Relaxed surfaces of Mg2Ti3O8 (P4332)

Miller indices refer to the conventional cell with roughly a = 8.4 Å. A slab's termination, or an adsorbate's site, needn't be the most stable one. Unless it was free, the lattice is the bulk crystal's, which may come from another functional.

A (110) slab (16 Mg, 64 O and 24 Ti atoms), relaxed in r2SCAN:
104
Lattice="8.4215 0 0 0 11.9097 0 0 0 26.6097" pbc="T T F"
O 7.45 0.05 7.485
O 7.367 2.947 7.485
O 7.565 5.947 7.456
O 7.256 8.963 7.457
Ti 7.41 7.454 8.413
Ti 7.414 4.439 8.493
Ti 7.406 10.469 8.496
Ti 7.412 1.498 8.589
O 5.502 4.626 8.787
O 5.488 7.284 8.753
O 0.911 7.625 8.751
O 0.898 10.283 8.793
O 0.884 4.43 9.004
O 5.516 10.478 9.008
O 5.477 1.439 9.061
O 0.922 1.559 9.053
Mg 4.618 3.091 9.488
Mg 1.704 6.073 9.527
Mg 4.696 8.836 9.533
Mg 1.772 11.819 9.514
O 7.467 3.033 10.096
Ti 5.397 5.993 10.075
Ti 1.003 8.914 10.074
O 7.356 11.875 10.099
Ti 1.047 3.01 10.216
O 7.279 5.982 10.2
O 7.543 8.922 10.203
Ti 5.352 11.897 10.222
O 2.926 3.153 10.358
O 3.413 5.933 10.396
O 2.986 8.968 10.4
O 3.475 11.751 10.367
O 1.305 7.301 11.34
O 5.094 7.597 11.343
O 5.106 4.26 11.417
O 1.294 10.644 11.422
Mg 8.32 0.068 11.805
Mg 6.494 2.92 11.795
O 1.199 4.384 11.788
Ti 3.295 4.405 11.811
Ti 3.198 7.449 11.841
Ti 3.107 10.494 11.817
O 5.2 10.511 11.789
O 5.566 1.2 11.881
O 0.84 1.782 11.869
Mg 8.384 5.938 11.871
Mg 6.438 8.958 11.875
O 3.167 6.014 13.021
O 3.231 8.881 13.025
O 3.049 3.267 13.239
O 3.354 11.626 13.249
Ti 5.308 0.055 13.309
Ti 1.097 2.923 13.3
O 7.564 3.261 13.361
O 7.26 11.62 13.37
O 7.441 6.006 13.585
O 7.378 8.874 13.589
O 5.051 1.195 14.741
O 1.356 1.777 14.729
Mg 2.227 5.93 14.735
Mg 4.173 8.949 14.738
Mg 2.284 0.057 14.814
Mg 4.11 2.91 14.805
O 0.989 4.376 14.821
Ti 7.318 4.393 14.792
Ti 7.409 7.438 14.768
O 5.41 10.504 14.822
Ti 7.506 10.483 14.799
O 5.505 4.243 15.188
O 0.896 10.627 15.193
O 0.883 7.29 15.267
O 5.515 7.586 15.27
O 7.686 3.136 16.243
O 7.197 5.919 16.21
O 7.624 8.954 16.214
O 7.136 11.734 16.252
Ti 1.141 2.99 16.388
O 3.332 5.965 16.406
O 3.068 8.905 16.41
Ti 5.258 11.877 16.393
O 3.146 3.012 16.511
Ti 5.214 5.973 16.535
Ti 1.186 8.894 16.535
O 3.257 11.854 16.514
Mg 5.983 3.068 17.096
Mg 0.486 6.051 17.077
Mg 5.915 8.814 17.083
Mg 0.407 11.797 17.122
O 1.267 1.538 17.549
O 5.133 1.419 17.557
O 1.305 4.409 17.602
O 5.095 10.457 17.606
O 5.108 4.604 17.817
O 1.292 10.261 17.823
O 5.122 7.262 17.859
O 1.278 7.603 17.857
Ti 3.201 1.479 18.021
Ti 3.196 4.418 18.114
Ti 3.203 10.448 18.116
Ti 3.2 7.433 18.197
O 3.157 0.03 19.125
O 3.239 2.927 19.125
O 3.045 5.924 19.153
O 3.355 8.941 19.154

A (110) slab (16 Mg, 64 O and 24 Ti atoms), relaxed in r2SCAN with the first 40 atoms held:
104
Lattice="8.4215 0 0 0 11.9097 0 0 0 26.4009" pbc="T T F"
O 1.193 1.516 11.596
O 5.123 1.461 11.596
O 1.247 4.477 11.635
O 5.069 10.41 11.635
Mg 6.276 3.034 11.844
O 5.14 4.641 11.844
Mg 8.382 5.955 11.788
Mg 6.356 8.932 11.788
O 1.176 10.246 11.844
Mg 0.04 11.854 11.844
Ti 3.158 1.489 11.943
Ti 3.088 4.516 11.893
O 5.419 7.207 11.882
O 0.897 7.68 11.882
Ti 3.228 10.371 11.893
O 3.003 0.039 13.096
O 3.313 2.939 13.096
O 3.298 5.708 13.305
Ti 5.263 6.054 13.332
Ti 1.053 8.833 13.332
O 3.018 9.18 13.305
O 7.229 5.708 13.36
O 7.509 9.18 13.36
O 7.524 0.039 13.569
O 7.213 2.939 13.569
Ti 7.369 1.489 14.722
Mg 4.25 3.034 14.821
Ti 7.439 4.516 14.772
O 5.387 4.641 14.821
O 5.108 7.207 14.783
O 1.208 7.68 14.783
O 0.929 10.246 14.821
Ti 7.299 10.371 14.772
Mg 2.066 11.854 14.821
Mg 2.145 5.955 14.877
Mg 4.171 8.932 14.877
O 0.858 4.477 15.03
O 5.458 10.41 15.03
O 0.913 1.516 15.069
O 5.403 1.461 15.069
O 2.888 3.297 7.242
O 3.428 11.59 7.242
O 7.782 3.268 7.261
O 6.955 11.62 7.261
Ti 5.105 0.025 7.608
Ti 1.211 2.953 7.608
O 7.478 5.972 7.623
O 7.26 8.915 7.623
Ti 7.303 4.404 8.586
Ti 7.434 10.483 8.586
Ti 7.369 7.444 8.666
Mg 4.089 3.048 8.808
Mg 2.227 11.839 8.808
O 5.056 1.306 8.863
O 1.26 1.671 8.863
O 0.972 4.296 8.904
O 5.344 10.591 8.904
O 5.465 4.441 9.009
O 0.851 10.446 9.009
O 5.392 7.355 9.066
O 0.924 7.532 9.066
Mg 1.908 5.928 9.21
Mg 4.408 8.96 9.21
O 7.267 5.92 10.177
O 7.471 8.967 10.177
O 7.561 3.148 10.342
Ti 5.302 5.921 10.282
Ti 1.014 8.966 10.282
O 7.177 11.739 10.342
O 3.398 5.732 10.35
O 2.918 9.155 10.35
Ti 5.391 0.067 10.477
Ti 0.925 2.91 10.477
O 3.042 2.986 10.532
O 3.274 11.901 10.532
O 7.499 3 16.164
O 7.238 11.887 16.164
O 7.153 5.8 16.325
O 7.584 9.087 16.325
O 3.011 3.144 16.38
Ti 5.337 5.984 16.374
Ti 0.979 8.903 16.374
O 3.305 11.743 16.38
Ti 5.205 0.2 16.498
Ti 1.111 2.777 16.498
O 3.221 5.972 16.489
O 3.095 8.915 16.489
Mg 0.292 5.869 17.382
Mg 6.024 9.019 17.382
Mg 0.171 0.028 17.503
Mg 6.145 2.949 17.503
O 5.055 4.511 17.612
O 5.108 7.374 17.612
O 1.208 7.514 17.612
O 1.261 10.376 17.612
Ti 3.104 4.575 17.699
Ti 3.212 10.312 17.699
O 1.26 4.325 17.819
O 5.056 10.563 17.819
O 5.442 1.269 17.863
O 0.874 1.708 17.863
Ti 3.158 7.444 18.123
O 3.105 5.914 19.053
O 3.211 8.973 19.053

A (100) slab (16 Mg, 64 O and 24 Ti atoms), relaxed in r2SCAN:
104
Lattice="8.4215 0 0 0 8.4215 0 0 0 31.6224" pbc="T T F"
O 2.614 1.182 7.72
Mg 4.405 0.641 7.926
O 7.599 0.903 8.219
O 3.107 4.932 8.17
O 4.863 2.475 8.292
Ti 3.159 3.244 8.525
Ti 1.012 1.029 8.605
O 0.922 7.523 8.616
O 5.465 7.614 8.626
O 1.185 2.979 8.7
O 7.421 5.543 8.656
Ti 7.439 7.347 8.678
Mg 2.103 6.13 9.348
Mg 6.426 2.094 9.356
O 3.033 3.301 10.404
O 7.498 3.311 10.445
O 0.966 1.199 10.493
Ti 7.332 5.119 10.485
Ti 5.12 7.315 10.501
O 7.293 7.306 10.493
Ti 1.11 3.115 10.619
O 3.316 7.194 10.61
O 5.423 0.914 10.712
O 0.933 5.127 10.656
O 5.464 5.427 10.698
Mg 4.194 4.26 11.647
Mg 0.006 8.399 11.664
Ti 5.265 1.142 12.532
O 1.213 3.311 12.499
O 7.573 5.426 12.511
O 1.257 7.223 12.548
O 5.134 7.481 12.488
Ti 0.965 5.238 12.74
Ti 3.074 7.428 12.678
O 3.304 0.852 12.79
O 5.116 2.969 12.797
O 3.047 5.394 12.778
O 7.212 0.908 12.855
Mg 2.155 2.136 13.746
Mg 6.276 6.351 13.652
O 5.38 1.183 14.633
O 1.2 5.125 14.58
O 5.125 5.068 14.604
O 3.324 7.182 14.61
Ti 7.422 1.055 14.695
Ti 5.334 3.221 14.767
Ti 3.163 5.328 14.831
O 0.849 1.205 14.89
O 7.172 3.02 14.929
O 3.278 3.288 14.882
O 7.208 7.506 14.949
Mg 4.259 0.041 15.771
Mg 0.049 4.17 15.851
O 7.488 0.923 16.741
O 2.962 1.191 16.693
O 5.06 3.006 16.732
O 2.997 5.126 16.674
Ti 7.374 7.304 16.791
Ti 1.123 0.989 16.856
Ti 3.211 3.155 16.927
O 1.169 3.028 16.989
O 7.535 5.45 17.012
O 5.411 7.507 17.042
O 0.914 7.564 17.019
Mg 6.366 2.075 17.876
Mg 2.065 6.281 17.971
O 0.906 1.242 18.826
O 3.002 3.302 18.768
O 7.515 3.359 18.832
O 7.258 7.238 18.845
Ti 7.285 5.204 18.944
Ti 5.176 7.394 18.882
O 5.424 0.9 19.124
Ti 1.054 3.068 19.09
O 0.924 5.151 19.134
O 5.468 5.409 19.074
O 3.362 7.206 19.111
Mg 4.217 4.233 19.958
Mg 8.405 8.372 19.976
O 1.212 3.297 20.91
O 1.253 7.205 20.924
Ti 5.321 1.096 21.004
O 7.526 5.438 21.012
O 5.144 7.505 20.967
O 5.177 3.012 21.13
Ti 0.91 5.317 21.122
O 3.082 5.327 21.129
Ti 3.121 7.513 21.138
O 3.287 0.9 21.177
O 7.244 0.91 21.218
Mg 2.216 2.117 22.266
Mg 6.313 6.502 22.274
O 5.395 1.232 22.922
Ti 3.229 5.285 22.944
Ti 5.223 3.182 23.017
O 1.254 5.019 22.996
O 5.133 5.109 23.006
O 3.21 7.089 22.967
Ti 7.37 0.967 23.098
O 0.652 1.736 23.33
O 3.388 3.308 23.404
O 7.317 7.7 23.452
Mg 0.194 3.57 23.697
O 6.825 3.029 23.903

A (210) slab (24 Mg, 96 O and 36 Ti atoms), relaxed in r2SCAN:
156
Lattice="8.4215 0 0 0 18.831 0 0 0 27.1627" pbc="T T F"
O 5.276 18.693 7.251
O 7.434 5.025 7.783
Mg 4.654 1.332 8.408
O 0.796 2.961 8.368
Ti 5.242 17.385 8.39
O 4.552 15.403 8.484
O 5.45 3.148 8.617
Ti 7.296 3.406 8.591
O 7.309 7.941 8.592
O 6.829 16.457 8.6
O 5.31 12.659 8.736
O 3.186 17.421 8.651
Mg 6.199 14.425 8.87
Mg 1.792 4.423 9.17
Ti 7.361 6.285 9.168
O 3.701 9.989 9.22
O 7.124 10.62 9.234
O 1.223 15.253 9.178
Ti 5.27 11.067 9.422
Ti 3.043 15.607 9.442
O 2.917 1.399 9.453
O 7.474 1.534 9.488
O 0.949 6.108 9.497
O 5.333 6.102 9.537
Ti 0.889 1.502 9.612
Mg 4.23 7.972 9.733
Mg 8.391 16.787 9.661
O 5.043 18.621 9.874
O 1.079 18.472 9.954
Ti 7.471 9.118 10.1
O 3.333 4.07 10.245
O 7.246 4.276 10.211
Ti 3.018 18.37 10.228
Ti 5.113 4.416 10.27
O 0.927 8.907 10.432
O 3.017 13.966 10.404
O 7.573 13.962 10.351
O 5.612 8.985 10.55
Ti 1.101 13.752 10.457
Mg 2.312 10.313 10.607
Mg 6.249 0.947 10.886
O 7.563 7.083 11.026
O 1.215 2.519 11.109
Ti 1.113 7.119 11.081
O 3.025 16.642 11.055
O 3.01 7.35 11.189
O 5.107 11.515 11.239
O 1.301 12.032 11.178
O 5.109 2.519 11.3
Ti 3.189 2.347 11.419
O 7.551 16.437 11.47
Mg 4.2 13.157 11.735
Mg 8.333 3.815 11.809
O 3.323 0.542 11.914
O 5.415 4.947 12.123
O 0.994 14.492 12.12
Ti 7.255 14.599 12.101
O 0.973 5.373 12.238
O 7.305 9.809 12.169
Ti 5.507 9.886 12.239
O 3.288 9.84 12.321
O 5.451 14.56 12.347
O 7.221 0.356 12.429
Mg 6.352 6.645 12.498
Mg 2.165 16.011 12.691
O 1.179 7.822 13.007
Ti 3.263 8.002 13.011
O 5.103 8.062 13.002
Ti 7.498 17.47 13.025
O 7.211 3.041 13.149
O 3.3 3.079 13.079
Ti 1.029 12.537 13.111
O 7.618 12.927 13.122
Ti 5.333 3.397 13.23
O 3.05 12.664 13.278
O 5.411 17.316 13.304
O 0.953 17.406 13.283
Mg 4.302 0.074 13.57
Mg 0.092 9.341 13.592
Ti 1.123 6.018 13.932
O 5.163 10.84 13.88
O 1.2 10.931 13.859
O 7.261 15.583 13.885
O 3 6.374 14.014
O 3.408 15.319 14.04
O 7.511 6.336 14.084
Ti 3.287 10.776 14.138
Ti 5.24 15.709 14.052
O 0.892 1.354 14.16
Ti 7.474 1.414 14.152
O 5.389 1.593 14.156
Mg 6.376 12.235 14.472
Mg 2.141 2.771 14.665
O 3.011 9.059 14.733
O 1.24 13.687 14.816
O 7.499 18.407 14.842
O 5.183 4.043 14.925
Ti 1.296 18.361 14.923
O 1.205 4.469 15.04
O 5.205 13.755 15.043
O 3.094 18.437 14.993
Ti 3.044 13.648 15.062
O 7.533 8.873 15.249
Mg 4.122 5.601 15.353
Mg 8.411 15.089 15.428
Ti 7.4 7.068 15.744
O 3.341 11.81 15.693
O 0.898 6.896 15.863
O 0.896 16.731 15.924
O 7.221 2.066 15.974
O 5.512 16.214 15.984
O 3.352 2.332 16.137
Ti 5.324 2.296 16.082
O 5.426 6.896 16.053
O 7.235 11.604 16.108
Mg 2.038 8.468 16.277
O 1.401 0.43 16.613
Mg 6.523 17.934 16.556
O 5.137 0.508 16.731
Ti 5.312 14.494 16.706
O 3.362 14.284 16.812
O 7.228 14.28 16.759
Ti 0.902 4.999 16.892
O 7.544 5.346 16.918
Ti 7.229 9.876 16.935
O 3.035 5.139 16.952
Ti 3.261 0.297 17.063
O 5.29 9.775 17.208
O 0.832 9.626 17.289
Mg 0.019 1.443 17.43
Mg 4.181 11.46 17.501
O 1.122 3.313 17.625
Ti 5.1 7.913 17.551
O 5.16 3.307 17.665
O 3.263 7.881 17.675
O 7.127 8.017 17.71
Ti 7.254 12.64 17.721
Ti 1.059 17.179 17.74
O 2.913 17.627 17.928
O 7.912 18.257 17.943
Ti 3.15 3.13 17.994
Mg 6.003 4.993 17.992
O 5.434 12.994 17.985
Mg 1.989 13.821 18.293
O 1.099 15.588 18.427
O 1.24 6.267 18.545
O 7.397 10.825 18.512
O 3.098 1.474 18.571
Ti 3.085 6.01 18.572
O 2.619 11.789 18.563
O 0.341 12.843 18.679
O 5.007 6.455 18.795
Mg 0.443 8.083 18.755
Ti 1.031 10.862 18.772
O 3.223 4.391 19.379
O 1.065 9.554 19.912
